Relaxed crystal structures

Cs2Na2TiTe4 (P42/mcm), relaxed in r2SCAN+rVV10:
{"group": "P4_2/mcm", "cell": {"a": 7.059, "c": 14.842}, "sites": [["Cs", "4i", 0.2661, 0.2661, 0], ["Na", "4e", 0, 0.5, 0.25], ["Ti", "2b", 0, 0, 0.25], ["Te", "8o", 0.209, 0.209, 0.3581]]}

Cs2Na2TiSe4 (P42/mcm), relaxed in r2SCAN+rVV10:
{"group": "P4_2/mcm", "cell": {"a": 6.664, "c": 13.912}, "sites": [["Cs", "4i", 0.2666, 0.2666, 0], ["Na", "4e", 0, 0.5, 0.25], ["Ti", "2b", 0, 0, 0.25], ["Se", "8o", 0.204, 0.204, 0.3538]]}

Rb2Li2TiTe4 (P42/mcm), relaxed in r2SCAN+rVV10:
{"group": "P4_2/mcm", "cell": {"a": 6.502, "c": 14.391}, "sites": [["Rb", "4i", 0.2579, 0.2579, 0], ["Li", "4e", 0, 0.5, 0.25], ["Ti", "2b", 0, 0, 0.25], ["Te", "8o", 0.2323, 0.2323, 0.3541]]}
